Relaxed point defects in HfTeO5 (Cc)

Each is one defect in a periodic cell, named by the atoms that it adds and removes. Nearby atoms may have rearranged, and its site needn't be the most stable one. Unless it was free, the lattice is the bulk crystal's, which may come from another functional.

O in place of one Hf atom (Hf9O51Te10, charge -2), loosely relaxed in r2SCAN:
70
Lattice="6.6361 -7.1522 -0.0405 -8.0861 -2.3841 5.3336 -5.1861 -7.1522 -5.2527" pbc="T T T"
Te -0.849 -13.069 -4.109
O 2.037 -12.738 -3.924
Hf -3.882 -10.667 -3.868
O -5.59 -6.544 -3.561
O -1.67 -14.646 -3.256
O -1.705 -9.847 -3.22
O 2.06 -11.643 -3.028
O -4.381 -9.08 -2.93
O -0.686 -12.203 -2.419
O -7.179 -9.826 -2.43
O -0.571 -7.444 -2.419
O 3.366 -9.201 -2.051
O -3.216 -11.504 -1.954
O -3.174 -6.741 -1.833
Te -1.565 -10.763 -1.459
Te -1.526 -6.01 -1.51
Te -8.06 -8.427 -1.421
Hf 2.016 -10.82 -1.257
Hf -4.552 -8.171 -1.267
Hf -4.603 -13.571 -1.155
O -6.47 -7.54 -1.181
Hf 2.004 -6.051 -1.247
O 0.161 -5.255 -1.169
O -6.388 -12.554 -1.099
O 0.145 -10.065 -1.143
O -4.968 -15.36 -0.846
O 4.087 -6.867 -0.664
O -2.453 -9.21 -0.602
O -2.469 -4.459 -0.606
O -8.97 -11.646 -0.545
O -9.087 -6.951 -0.528
O -5.045 -9.844 -0.341
O 1.539 -7.695 -0.342
O 1.533 -2.601 -0.28
O -5.105 -5.235 -0.236
O -1.444 -11.664 0.229
O -7.85 -9.316 0.241
O -1.359 -6.859 0.23
O -1.468 -2.067 0.205
O -8.066 -14.044 0.266
O 2.666 -5.18 0.64
O -3.998 -12.481 0.666
O -3.953 -7.524 0.746
O -3.958 -2.849 0.662
O -10.385 -9.943 0.767
Te -2.233 -3.56 1.148
Te -8.804 -10.732 1.233
Te -2.281 -8.287 1.152
Te -8.903 -5.98 1.24
Hf -5.294 -10.707 1.314
Hf 1.27 -8.412 1.419
O -0.562 -4.304 1.391
O -7.144 -11.516 1.53
O -0.629 -9.069 1.474
O -7.17 -6.62 1.531
Hf -5.377 -5.724 1.62
O -3.242 -9.869 1.997
O -9.764 -7.434 2.127
O -3.189 -5.035 2.085
O 0.927 -6.695 2.219
O -5.807 -9.142 2.342
O -5.867 -4.079 2.466
O -2.148 -7.445 2.858
O -8.782 -5.038 2.891
O -4.469 -2.073 3.254
O -4.681 -6.697 3.38
Te -3.063 -10.777 3.78
Te -2.945 -5.992 3.845
O -1.5 -9.925 4.128
Hf -6.165 -3.186 4.257

O in place of one Hf atom (Hf9O51Te10, charge -4), loosely relaxed in r2SCAN:
70
Lattice="6.6361 -7.1522 -0.0405 -8.0861 -2.3841 5.3336 -5.1861 -7.1522 -5.2527" pbc="T T T"
Te -0.739 -13.161 -4.105
Hf -3.75 -10.668 -3.772
O -5.916 -6.987 -3.792
O -1.713 -9.862 -3.464
O 2.32 -11.201 -3.316
O -1.892 -14.621 -3.192
O -4.338 -9.085 -2.885
O -0.547 -12.212 -2.467
O -7.278 -9.793 -2.426
O -0.703 -7.513 -2.446
O -3.325 -11.675 -2.035
O 3.448 -9.177 -2.003
O -3.233 -6.646 -1.828
Te -8.196 -8.371 -1.45
Te -1.523 -6.042 -1.506
Hf 2.246 -10.947 -1.35
Te -1.301 -10.756 -1.394
Hf -4.543 -13.111 -1.242
O -6.448 -12.355 -1.211
Hf -4.6 -8.164 -1.229
Hf 2.036 -5.969 -1.216
O 0.151 -5.306 -1.169
O 0.538 -10.045 -1.054
O -6.556 -7.584 -1.125
O -9.04 -11.615 -0.66
O 4.12 -6.873 -0.704
O -2.387 -4.456 -0.602
O -2.5 -14.058 -0.543
O -2.687 -9.015 -0.514
O -5.05 -5.348 -0.365
O 1.546 -2.901 -0.396
O -5.135 -9.848 -0.266
O 1.526 -7.546 -0.217
O -5.247 -14.584 -0.081
O -8.013 -14.054 0.214
O -8.01 -9.263 0.225
O -1.369 -2.112 0.169
O -1.185 -11.827 0.296
O -1.416 -6.792 0.27
O -3.882 -2.873 0.648
O -3.82 -12.289 0.683
O -10.532 -9.988 0.659
O 2.763 -5.223 0.67
O -4.072 -7.452 0.838
Te -8.907 -10.726 1.147
Te -2.358 -8.248 1.147
Te -2.172 -3.553 1.167
O -5.495 -14.824 1.277
O -0.716 -9.115 1.345
Te -8.817 -5.981 1.275
O -7.224 -11.446 1.433
Hf -5.326 -10.759 1.386
Hf 1.223 -8.577 1.358
O -0.491 -4.274 1.448
Hf -5.352 -5.836 1.483
O -7.128 -6.748 1.635
O -3.146 -5.063 2.031
O -3.244 -9.827 2.051
O -9.707 -7.413 2.161
O -5.792 -4.139 2.321
O -5.841 -9.208 2.427
O 0.681 -7.044 2.455
O -2.143 -7.456 2.871
O -8.707 -5.007 2.918
O -4.671 -6.689 3.351
O -4.667 -2.049 3.362
Te -2.99 -10.727 3.797
Te -2.941 -5.984 3.825
O -1.327 -9.953 4.065
Hf -6.12 -3.571 4.179

O in place of one Hf atom (Hf9O51Te10, charge -6), loosely relaxed in r2SCAN:
70
Lattice="6.6361 -7.1522 -0.0405 -8.0861 -2.3841 5.3336 -5.1861 -7.1522 -5.2527" pbc="T T T"
Te -0.761 -13.191 -4.145
Hf -3.641 -10.693 -3.794
O -5.881 -6.935 -3.825
O 2.643 -10.757 -3.263
O -1.657 -9.874 -3.316
O -1.874 -14.591 -3.168
O -4.344 -9.134 -2.921
O -0.523 -12.209 -2.521
O -0.708 -7.503 -2.429
O -7.138 -9.684 -2.309
O -3.253 -11.737 -2.087
O -9.798 -9.211 -1.868
O 3.519 -9.082 -1.942
O -3.306 -6.776 -1.899
Te -1.654 -6.027 -1.566
Te -1.267 -10.847 -1.362
Te -8.146 -8.36 -1.41
Hf -4.622 -12.967 -1.258
O -6.58 -12.408 -1.298
O 0.454 -10.019 -1.294
Hf 1.914 -5.942 -1.296
Hf 2.292 -10.759 -1.198
Hf -4.623 -8.309 -1.229
O 0.032 -5.327 -1.172
O -6.515 -7.531 -1.007
O -2.415 -4.439 -0.864
O 4.14 -6.885 -0.702
O -9.116 -11.658 -0.601
O -2.708 -9.016 -0.549
O -9.1 -6.923 -0.508
O -4.967 -5.251 -0.381
O 1.543 -2.911 -0.415
O -5.111 -10.048 -0.281
O 1.441 -7.455 -0.16
O -5.197 -14.41 0.064
O -1.241 -2.093 0.12
O -8.083 -14.068 0.177
O -0.839 -12.111 0.338
O -8.023 -9.265 0.269
O -1.568 -6.726 0.268
O -3.598 -12.189 0.585
O 2.744 -5.246 0.632
O -4.052 -2.692 0.591
O -10.54 -10.032 0.72
O -4.175 -7.534 0.817
Te -2.407 -8.242 1.114
Te -8.893 -10.731 1.189
O -0.728 -9.08 1.245
Te -1.983 -3.578 1.23
O -5.821 -14.366 1.334
Te -8.744 -6.058 1.279
O -7.233 -11.489 1.38
Hf -5.296 -10.891 1.444
Hf 1.22 -8.535 1.389
Hf -5.432 -5.814 1.408
O -0.249 -4.38 1.528
O -7.122 -6.906 1.814
O -3.224 -9.836 2.032
O -9.742 -7.492 2.031
O -3.406 -5.236 2.117
O -5.821 -4.136 2.333
O -5.892 -9.34 2.446
O 0.64 -7.075 2.604
O -2.23 -7.533 2.868
O -8.676 -5.007 2.884
O -4.836 -6.796 3.378
Te -2.897 -10.697 3.795
Te -3.091 -6.048 3.776
O -1.231 -9.899 4.003
Hf -6.053 -3.588 4.186

O in place of one Hf atom (Hf9O51Te10, charge +1, atomic moments summing to 0.9 μB), loosely relaxed in r2SCAN:
70
Lattice="6.6361 -7.1522 -0.0405 -8.0861 -2.3841 5.3336 -5.1861 -7.1522 -5.2527" pbc="T T T"
Te -0.873 -13.065 -4.132
Hf -3.924 -10.882 -3.856
O -4.533 -5.721 -3.714
O -5.658 -6.646 -3.646
O -1.671 -14.613 -3.277
O 1.946 -11.724 -3.185
O -1.706 -9.87 -3.194
O -4.385 -9.206 -2.945
O -0.694 -12.222 -2.441
O -7.286 -9.826 -2.414
O -0.56 -7.423 -2.432
O 3.371 -9.188 -2.058
O -3.232 -11.545 -1.929
O -9.776 -9.061 -1.942
O -3.168 -6.76 -1.841
Te -1.543 -10.759 -1.452
Te -1.511 -6.005 -1.501
Te -8.08 -8.393 -1.396
Hf 2.006 -6.037 -1.312
Hf -4.507 -13.259 -1.239
Hf 2.023 -10.746 -1.187
O 0.173 -10.061 -1.168
Hf -4.54 -8.17 -1.246
O -6.456 -7.547 -1.184
O -6.372 -12.575 -1.069
O 0.168 -5.229 -1.136
O -4.929 -15.256 -0.891
O -2.434 -9.232 -0.594
O 4.105 -6.859 -0.633
O -2.491 -4.455 -0.591
O -8.98 -11.689 -0.524
O -9.11 -6.917 -0.517
O -5.025 -9.89 -0.423
O 1.558 -7.685 -0.404
O -5.086 -5.218 -0.279
O 1.46 -2.589 -0.162
O -1.413 -11.665 0.22
O -7.875 -9.318 0.237
O -1.337 -6.875 0.226
O -1.481 -2.081 0.221
O -7.989 -14.115 0.254
O 2.666 -5.148 0.596
O -3.978 -12.432 0.683
O -10.406 -9.991 0.748
O -3.941 -7.548 0.717
O -4.014 -2.833 0.688
Te -8.802 -10.746 1.243
Te -2.253 -8.297 1.161
Te -2.274 -3.561 1.161
Hf -5.287 -10.668 1.31
Te -8.887 -5.962 1.268
Hf 1.271 -8.293 1.382
O -7.122 -11.517 1.533
O -0.58 -9.059 1.496
O -7.174 -6.644 1.533
O -0.627 -4.34 1.459
Hf -5.353 -5.799 1.576
O -3.227 -9.851 2.026
O -3.2 -5.057 2.082
O -9.798 -7.395 2.16
O 0.918 -6.544 2.158
O -5.804 -9.081 2.261
O -5.85 -4.212 2.548
O -2.114 -7.443 2.863
O -8.746 -5.016 2.914
O -4.671 -6.728 3.374
Te -3.044 -10.774 3.798
Te -2.945 -6.008 3.839
O -1.465 -9.923 4.167
Hf -6.156 -3.224 4.228

O in place of one Hf atom (Hf9O51Te10, charge -1, atomic moments summing to 0.8 μB), loosely relaxed in r2SCAN:
70
Lattice="6.6361 -7.1522 -0.0405 -8.0861 -2.3841 5.3336 -5.1861 -7.1522 -5.2527" pbc="T T T"
Te -0.845 -13.063 -4.118
O 2.087 -12.83 -3.895
Hf -3.892 -10.674 -3.864
O -5.644 -6.579 -3.603
O -1.664 -14.629 -3.27
O -1.712 -9.865 -3.21
O 2.034 -11.684 -3.129
O -4.386 -9.084 -2.943
O -0.695 -12.215 -2.421
O -7.278 -9.831 -2.425
O -0.58 -7.447 -2.428
O 3.369 -9.197 -2.044
O -3.228 -11.524 -1.938
O -9.771 -9.108 -1.93
O -3.172 -6.757 -1.825
Te -1.552 -10.767 -1.452
Te -1.522 -6.015 -1.507
Te -8.088 -8.396 -1.415
Hf 2.023 -10.855 -1.302
Hf -4.557 -8.183 -1.267
Hf 2 -6.015 -1.251
Hf -4.541 -13.323 -1.205
O 0.167 -10.076 -1.159
O -6.476 -7.552 -1.171
O 0.151 -5.248 -1.159
O -6.381 -12.543 -1.094
O -4.939 -15.248 -0.757
O -2.444 -9.226 -0.597
O 4.097 -6.857 -0.647
O -2.476 -4.463 -0.607
O -8.964 -11.661 -0.547
O -9.094 -6.91 -0.524
O 1.539 -7.671 -0.362
O -5.045 -9.867 -0.349
O -5.098 -5.25 -0.264
O 1.533 -2.673 -0.315
O -1.425 -11.662 0.233
O -7.888 -9.303 0.236
O -1.34 -6.872 0.236
O -1.46 -2.076 0.211
O -8.024 -14.068 0.252
O 2.669 -5.165 0.647
O -3.978 -2.865 0.646
O -3.977 -12.438 0.684
O -3.937 -7.537 0.738
O -10.413 -9.997 0.752
Te -2.25 -3.564 1.141
Te -8.806 -10.739 1.231
Te -2.267 -8.289 1.16
Hf -5.3 -10.667 1.339
Te -8.89 -5.969 1.263
Hf 1.279 -8.427 1.368
O -0.577 -4.301 1.421
O -7.143 -11.509 1.53
O -0.614 -9.08 1.49
O -7.169 -6.624 1.548
Hf -5.363 -5.755 1.595
O -3.24 -9.854 2.026
O -9.767 -7.422 2.136
O -3.182 -5.058 2.073
O 0.918 -6.723 2.244
O -5.82 -9.097 2.334
O -5.833 -4.112 2.461
O -2.121 -7.446 2.871
O -8.765 -5.018 2.907
O -4.668 -6.707 3.37
Te -3.058 -10.767 3.796
Te -2.943 -5.999 3.837
O -1.467 -9.931 4.143
Hf -6.173 -3.296 4.25

O in place of one Hf atom (Hf9O51Te10, charge -3, atomic moments summing to 0.9 μB), loosely relaxed in r2SCAN:
70
Lattice="6.6361 -7.1522 -0.0405 -8.0861 -2.3841 5.3336 -5.1861 -7.1522 -5.2527" pbc="T T T"
Te -0.753 -13.157 -4.102
Hf -3.741 -10.615 -3.795
O -5.875 -6.91 -3.791
O -1.7 -9.868 -3.486
O 2.271 -11.281 -3.403
O -1.876 -14.615 -3.192
O -4.328 -9.044 -2.898
O -0.546 -12.205 -2.454
O -7.27 -9.79 -2.419
O -0.714 -7.518 -2.447
O -3.325 -11.653 -2.058
O 3.438 -9.21 -2.022
O -3.249 -6.601 -1.827
Te -1.52 -6.048 -1.499
Te -1.263 -10.744 -1.397
Te -8.196 -8.372 -1.446
Hf -4.492 -13.028 -1.279
Hf 2.276 -10.983 -1.313
O -6.417 -12.424 -1.17
Hf -4.602 -8.145 -1.23
Hf 2.031 -5.968 -1.192
O 0.149 -5.299 -1.175
O 0.577 -10.064 -1.079
O -6.568 -7.564 -1.125
O -9.013 -11.615 -0.665
O 4.11 -6.892 -0.689
O -2.375 -4.455 -0.582
O -2.55 -14.071 -0.537
O -2.708 -8.992 -0.522
O -5.064 -5.357 -0.351
O 1.544 -2.903 -0.423
O -5.145 -9.839 -0.29
O 1.511 -7.547 -0.205
O -5.238 -14.704 -0.005
O -7.997 -14.077 0.209
O -8.003 -9.259 0.233
O -1.369 -2.101 0.18
O -1.218 -11.817 0.274
O -1.41 -6.791 0.274
O -10.523 -9.994 0.641
O -3.882 -2.886 0.639
O -3.862 -12.316 0.686
O 2.76 -5.215 0.678
O -4.073 -7.439 0.847
Te -8.898 -10.731 1.142
Te -2.362 -8.246 1.144
Te -2.161 -3.551 1.178
O -5.468 -14.854 1.282
O -0.72 -9.123 1.329
Te -8.836 -5.975 1.273
O -7.209 -11.445 1.446
Hf -5.329 -10.699 1.385
Hf 1.217 -8.585 1.366
Hf -5.365 -5.859 1.503
O -0.475 -4.264 1.463
O -7.155 -6.746 1.619
O -3.26 -9.829 2.05
O -3.127 -5.064 2.044
O -9.744 -7.395 2.173
O -5.79 -4.139 2.303
O -5.85 -9.163 2.425
O 0.679 -7.067 2.506
O -2.139 -7.465 2.872
O -8.707 -5.002 2.908
O -4.67 -6.69 3.359
O -4.658 -2.055 3.354
Te -3.001 -10.737 3.794
Te -2.939 -5.994 3.826
O -1.337 -9.956 4.061
Hf -6.124 -3.569 4.159

O in place of one Te atom (Hf10O51Te9, charge +2, atomic moments summing to 3.4 μB), loosely relaxed in r2SCAN:
70
Lattice="6.6361 -7.1522 -0.0405 -8.0861 -2.3841 5.3336 -5.1861 -7.1522 -5.2527" pbc="T T T"
Te -0.82 -13.121 -4.109
Hf -3.894 -10.736 -3.959
Hf -3.956 -5.872 -3.914
O -5.776 -6.705 -3.789
O -1.759 -9.883 -3.332
O -1.722 -14.659 -3.241
O 2.222 -11.379 -3.067
O -4.401 -9.096 -3.064
O -0.684 -12.211 -2.444
O -7.235 -9.851 -2.39
O -0.695 -7.432 -2.403
O -3.26 -11.612 -2.07
O -3.251 -6.677 -2.104
O 3.298 -9.28 -1.927
O -9.76 -9.134 -1.871
Te -1.562 -5.909 -1.588
Te -1.623 -10.761 -1.517
Te -8.064 -8.413 -1.393
Hf -4.621 -13.219 -1.34
Hf -4.417 -8.308 -1.348
Hf 1.931 -10.79 -1.241
Hf 2.028 -6.104 -1.215
O 0.065 -10.04 -1.144
O -6.367 -7.72 -1.106
O 0.136 -5.353 -1.085
O -6.439 -12.311 -0.997
O -2.627 -9.329 -0.797
O -2.465 -4.442 -0.653
O -2.379 -14.026 -0.613
O 4.09 -6.908 -0.594
O -9.099 -11.612 -0.541
O 1.559 -2.825 -0.475
O -4.98 -14.895 -0.422
O 1.52 -7.746 -0.378
O -4.846 -9.951 -0.256
O -5.028 -5.322 -0.238
O -7.988 -14.082 0.248
O -1.419 -11.624 0.192
O -1.384 -2.138 0.213
O -7.952 -9.302 0.295
O -2.046 -6.775 0.278
O -3.287 -7.2 0.374
O -3.951 -12.428 0.604
O 2.69 -5.206 0.576
O -10.573 -9.94 0.743
O -3.924 -2.862 0.696
Te -8.907 -10.713 1.235
Te -8.848 -5.925 1.16
Te -2.223 -3.567 1.18
Hf -5.297 -11.003 1.44
Hf 1.417 -8.419 1.438
O -0.573 -4.376 1.441
O -7.246 -11.455 1.578
O -7.169 -6.63 1.584
Hf -5.378 -5.698 1.608
O -0.663 -8.919 1.83
O -9.812 -7.437 2.023
O -1.743 -8.233 2.097
O 0.904 -6.718 2.136
O -3.187 -5.042 2.113
O -3.532 -9.953 2.162
O -5.617 -9.201 2.31
O -5.886 -3.997 2.283
O -8.822 -5.048 2.851
O -1.525 -7.19 3.041
O -4.517 -6.787 3.26
Te -3.095 -10.816 3.826
Te -2.944 -5.91 3.905
O -1.436 -10.007 4.108
Hf -6.168 -3.45 4.152

O in place of one Te atom (Hf10O51Te9, charge +4), loosely relaxed in r2SCAN:
70
Lattice="6.6361 -7.1522 -0.0405 -8.0861 -2.3841 5.3336 -5.1861 -7.1522 -5.2527" pbc="T T T"
Te -0.781 -13.115 -4.058
Hf -3.845 -10.599 -4.004
O -5.715 -6.677 -3.779
Hf -3.869 -5.896 -3.846
O -1.731 -9.822 -3.295
O -1.705 -14.599 -3.214
O 2.233 -11.368 -3.086
O -4.388 -9.036 -3.022
O -0.515 -7.35 -2.508
O -0.616 -12.145 -2.43
O -7.205 -9.855 -2.414
O -3.238 -11.589 -2.08
O 3.327 -9.317 -1.997
O -3.169 -6.697 -2.034
O -9.742 -9.131 -1.941
Te -1.596 -10.742 -1.501
Te -8.052 -8.404 -1.457
Te -1.448 -5.997 -1.489
Hf -4.532 -13.37 -1.397
Hf 2.033 -10.743 -1.29
Hf -4.45 -8.298 -1.258
O -6.397 -7.639 -1.172
Hf 2.067 -6.195 -1.089
O 0.265 -5.276 -1.148
O -6.35 -12.44 -1.008
O 0.139 -10.097 -1.008
O -2.571 -9.262 -0.713
O -2.424 -14.061 -0.606
O -2.467 -4.578 -0.553
O -5.014 -15.065 -0.466
O -9.044 -11.579 -0.532
O 4.073 -6.942 -0.52
O 1.563 -7.886 -0.377
O -4.946 -9.908 -0.232
O -5.125 -5.383 -0.174
O -1.345 -7.18 -0.036
O -7.969 -14.103 0.238
O -1.456 -11.65 0.183
O -7.913 -9.287 0.239
O -1.34 -2.192 0.182
O -4.491 -6.574 0.286
O -3.986 -12.501 0.56
O 2.688 -5.216 0.618
O -3.874 -2.938 0.671
O -10.53 -9.891 0.766
Te -8.864 -10.67 1.211
Te -8.883 -5.956 1.166
Te -2.156 -3.627 1.192
Hf -5.329 -11.117 1.253
Hf 1.227 -8.751 1.34
O -0.478 -4.378 1.436
O -7.232 -11.486 1.557
O -7.182 -6.583 1.621
O -1.062 -8.946 1.661
O -1.97 -8.068 1.866
Hf -5.498 -5.593 1.861
O -9.805 -7.401 2.11
O 0.773 -7.02 2.111
O -3.816 -9.706 2.236
O -3.156 -5.057 2.163
O -5.96 -3.697 2.22
O -5.219 -9.34 2.426
O -8.851 -4.878 2.744
O -1.678 -7.357 2.994
O -4.559 -6.731 3.34
Te -3.132 -10.817 3.867
Te -2.936 -5.886 3.947
O -1.544 -9.872 4.008
Hf -6.227 -3.176 4.173
O -6.504 -4.988 4.813

O in place of one Te atom (Hf10O51Te9, charge -2, atomic moments summing to 1.7 μB), loosely relaxed in r2SCAN:
70
Lattice="6.6361 -7.1522 -0.0405 -8.0861 -2.3841 5.3336 -5.1861 -7.1522 -5.2527" pbc="T T T"
Te -0.818 -13.079 -4.124
Hf -3.889 -10.645 -3.866
O -5.798 -6.697 -3.824
Hf -3.898 -6.046 -3.822
O -1.757 -14.613 -3.255
O -1.693 -9.882 -3.347
O 2.234 -11.545 -3.018
O -4.348 -8.974 -3.05
O -0.621 -7.426 -2.478
O -0.676 -12.194 -2.441
O -7.309 -9.863 -2.433
O -3.242 -11.568 -2.027
O -3.191 -6.726 -1.963
O 3.313 -9.21 -1.902
O -9.805 -9.107 -1.905
Te -1.581 -10.721 -1.475
Te -8.084 -8.384 -1.441
Te -1.479 -5.993 -1.447
Hf 1.994 -10.731 -1.303
O 0.215 -5.173 -1.289
Hf -4.597 -13.176 -1.196
O -6.461 -12.392 -1.16
O -6.398 -7.693 -1.197
Hf 2.028 -5.957 -1.24
O 0.123 -10.02 -1.148
Hf -4.373 -8.467 -1.136
O -2.492 -9.267 -0.824
O -2.436 -14.024 -0.605
O -9.054 -11.606 -0.592
O 4.14 -6.853 -0.613
O -2.491 -4.416 -0.632
O 1.543 -7.613 -0.353
O 1.608 -2.864 -0.412
O -5.025 -14.826 -0.28
O -5.065 -10.084 -0.337
O -5.096 -5.201 -0.297
O -8.018 -14.018 0.234
O -1.434 -11.651 0.204
O -7.968 -9.291 0.23
O -1.351 -6.786 0.152
O -1.414 -2.101 0.215
O 2.693 -5.169 0.64
O -3.963 -12.388 0.693
O -10.513 -9.972 0.721
O -4.176 -7.427 0.666
O -3.962 -2.82 0.713
Te -2.255 -3.58 1.13
Te -8.822 -10.724 1.219
Te -8.906 -5.948 1.22
Hf 1.324 -8.348 1.4
Hf -5.387 -5.923 1.434
O -0.555 -4.278 1.42
O -7.143 -11.462 1.523
Hf -5.233 -10.636 1.495
O -7.226 -6.68 1.47
O -0.694 -8.949 1.74
O -1.793 -8.186 1.852
O -3.161 -5.123 2.038
O -9.826 -7.479 2.087
O -3.355 -10.008 2.17
O -5.837 -8.971 2.287
O 0.831 -6.731 2.285
O -5.815 -4.198 2.317
O -8.787 -5.131 2.931
O -1.759 -7.542 3.114
O -4.597 -6.755 3.319
Te -3.031 -10.795 3.801
Te -2.965 -5.951 3.825
O -1.331 -10.074 4.139
Hf -6.076 -3.549 4.098

O in place of one Te atom (Hf10O51Te9, charge -4), loosely relaxed in r2SCAN:
70
Lattice="6.6361 -7.1522 -0.0405 -8.0861 -2.3841 5.3336 -5.1861 -7.1522 -5.2527" pbc="T T T"
Te -0.828 -13.063 -4.142
Hf -3.911 -10.54 -3.874
O -5.816 -6.682 -3.812
Hf -3.9 -6.084 -3.796
O -1.736 -9.885 -3.353
O -1.714 -14.624 -3.284
O 2.219 -11.56 -3.025
O -4.362 -8.903 -3.018
O -7.287 -9.847 -2.457
O -0.645 -7.449 -2.519
O -0.722 -12.194 -2.446
O -3.29 -11.54 -2.021
O -3.183 -6.724 -1.967
O 3.288 -9.225 -1.916
O -9.757 -9.105 -1.923
Te -1.633 -10.728 -1.475
Te -8.058 -8.391 -1.445
Te -1.463 -6.045 -1.413
Hf 1.941 -10.726 -1.312
Hf 2.038 -5.953 -1.271
O 0.219 -5.17 -1.31
Hf -4.694 -13.234 -1.24
O 0.075 -10.014 -1.185
O -6.399 -7.667 -1.191
O -6.473 -12.262 -1.055
Hf -4.345 -8.418 -1.007
O -2.474 -9.264 -0.78
O -2.443 -14.049 -0.625
O -9.059 -11.632 -0.597
O 4.113 -6.849 -0.632
O -2.506 -4.46 -0.617
O 1.525 -7.608 -0.404
O 1.563 -2.726 -0.394
O -5.035 -14.9 -0.291
O -5.093 -10.093 -0.346
O -5.2 -5.136 -0.316
O -1.33 -6.897 0.138
O -8.006 -14.028 0.235
O -1.476 -11.66 0.199
O -7.956 -9.315 0.214
O -1.47 -2.113 0.185
O -4.002 -12.45 0.648
O 2.689 -5.142 0.623
O -10.52 -9.963 0.671
O -4.232 -7.455 0.654
O -3.988 -2.822 0.7
Te -2.273 -3.584 1.116
Te -8.853 -10.745 1.181
Te -8.925 -5.98 1.202
Hf 1.403 -8.288 1.385
O -7.235 -6.7 1.438
Hf -5.331 -6.026 1.365
O -0.561 -4.263 1.402
O -7.185 -11.502 1.53
Hf -5.275 -10.678 1.453
O -3.176 -5.077 2.041
O -3.391 -10.04 2.113
O -9.833 -7.489 2.087
O -0.333 -9.06 2.199
O -1.567 -8.377 2.157
O 0.976 -6.648 2.245
O -5.909 -9.063 2.31
O -5.786 -4.333 2.372
O -1.479 -7.067 2.947
O -8.809 -5.13 2.904
O -4.539 -6.795 3.323
Te -3.077 -10.797 3.763
Te -2.914 -5.955 3.81
Hf -6.145 -3.418 3.985
O -1.434 -10.071 4.217

O in place of one Te atom (Hf10O51Te9, charge -6), loosely relaxed in r2SCAN:
70
Lattice="6.6361 -7.1522 -0.0405 -8.0861 -2.3841 5.3336 -5.1861 -7.1522 -5.2527" pbc="T T T"
Te -0.874 -13.017 -4.124
O 0.747 -13.848 -3.868
Hf -3.928 -10.453 -3.829
Hf -3.957 -6.239 -3.745
O -1.744 -14.554 -3.258
O -1.739 -9.84 -3.349
O -4.35 -8.718 -3.063
O 2.185 -11.688 -2.938
O -7.267 -9.749 -2.481
O -0.652 -7.394 -2.525
O -0.777 -12.2 -2.406
O -3.313 -11.437 -2.033
O 3.287 -9.197 -1.947
O -9.771 -9.09 -1.936
O -3.159 -6.706 -1.912
Te -1.646 -10.696 -1.479
Te -8.089 -8.329 -1.464
Te -1.45 -5.977 -1.417
Hf 1.95 -10.755 -1.272
O 0.241 -5.113 -1.343
Hf -4.967 -13.35 -1.212
O 0.084 -10.039 -1.242
Hf 2.044 -5.947 -1.241
O -6.408 -7.63 -1.147
Hf -4.315 -8.379 -1.008
O -6.546 -12.087 -0.907
O -2.452 -9.195 -0.826
O -2.521 -14.047 -0.62
O -9.111 -11.603 -0.57
O 4.101 -6.831 -0.607
O -2.501 -4.405 -0.633
O 1.516 -7.599 -0.437
O -5.058 -10.03 -0.333
O 1.501 -2.701 -0.345
O -5.093 -14.986 -0.194
O -5.224 -5.114 -0.195
O -1.57 -11.631 0.184
O -7.951 -9.299 0.189
O -1.305 -6.749 0.172
O -1.446 -2.089 0.153
O -8.109 -13.919 0.366
O -4.109 -12.45 0.641
O -4.121 -7.453 0.638
O 2.622 -5.123 0.65
O -10.515 -9.947 0.67
O -3.971 -2.791 0.689
Te -2.286 -3.547 1.125
Te -8.848 -10.714 1.175
Te -9.015 -5.958 1.166
O -0.702 -8.784 1.41
Hf 1.203 -8.313 1.372
O -7.336 -6.696 1.375
Hf -5.382 -6.204 1.386
O -0.553 -4.179 1.429
Hf -5.28 -10.603 1.462
O -7.176 -11.427 1.603
O 0.091 -9.968 1.847
O -3.1 -5.037 2.044
O -3.397 -9.945 2.126
O -9.87 -7.465 2.098
O -5.907 -8.936 2.264
O 0.896 -6.656 2.335
O -5.588 -4.725 2.609
O -8.847 -5.094 2.856
O -1.633 -7.11 3.21
O -4.484 -6.876 3.352
Te -3.058 -10.744 3.749
Te -2.891 -5.944 3.834
Hf -6.07 -3.476 3.924
O -1.384 -10.038 4.118

O in place of one Te atom (Hf10O51Te9, charge +3, atomic moments summing to 2.6 μB), loosely relaxed in r2SCAN:
70
Lattice="6.6361 -7.1522 -0.0405 -8.0861 -2.3841 5.3336 -5.1861 -7.1522 -5.2527" pbc="T T T"
Te -0.8 -13.133 -4.063
Hf -3.844 -10.654 -4.074
O -5.736 -6.702 -3.791
Hf -3.909 -5.908 -3.833
O -1.725 -9.887 -3.388
O -1.669 -14.671 -3.248
O -4.388 -9.084 -3.096
O 2.198 -11.411 -3.043
O -0.558 -7.371 -2.498
O -0.686 -12.195 -2.427
O -7.186 -9.87 -2.417
O -3.282 -11.559 -2.113
O 3.328 -9.305 -2.017
O -3.201 -6.671 -2.023
O -9.704 -9.135 -1.9
Te -1.636 -10.716 -1.536
Te -1.462 -5.973 -1.537
Hf -4.574 -13.384 -1.402
Te -8.004 -8.407 -1.441
Hf 2.011 -10.652 -1.301
Hf -4.393 -8.422 -1.309
O -6.351 -7.639 -1.184
O 0.268 -5.301 -1.168
O 0.115 -10.133 -1.075
Hf 2.049 -6.269 -1.108
O -6.326 -12.366 -0.89
O -2.475 -9.175 -0.868
O -9.034 -6.903 -0.581
O -2.483 -4.575 -0.568
O -5.002 -15.091 -0.454
O -9.01 -11.587 -0.547
O 4.056 -6.96 -0.538
O 1.531 -7.948 -0.391
O -5.059 -9.922 -0.28
O -1.494 -7.1 -0.008
O -5.121 -5.368 -0.025
O -1.486 -11.614 0.164
O -1.354 -2.221 0.151
O -7.967 -14.117 0.269
O -7.927 -9.278 0.266
O -4.615 -6.562 0.321
O -3.996 -12.531 0.542
O 2.667 -5.256 0.583
O -3.891 -2.955 0.678
O -10.539 -9.92 0.788
Te -8.887 -5.934 1.129
Hf -5.352 -11.094 1.156
Te -8.864 -10.699 1.206
Te -2.169 -3.636 1.19
Hf 1.273 -8.684 1.414
O -0.494 -4.41 1.411
O -7.237 -11.481 1.619
O -7.179 -6.542 1.618
O -0.915 -8.91 1.791
O -1.893 -8.112 2.04
O -9.803 -7.391 2.088
O 0.929 -6.93 2.106
Hf -5.539 -5.56 2.063
O -3.825 -9.714 2.198
O -3.184 -5.044 2.174
O -5.947 -3.661 2.263
O -5.227 -9.349 2.406
O -8.843 -4.866 2.718
O -1.536 -7.096 2.998
O -4.506 -6.762 3.376
Te -3.136 -10.815 3.838
Te -2.871 -5.908 3.961
O -1.555 -9.89 4.069
Hf -6.237 -3.133 4.199
O -6.464 -5.019 4.716
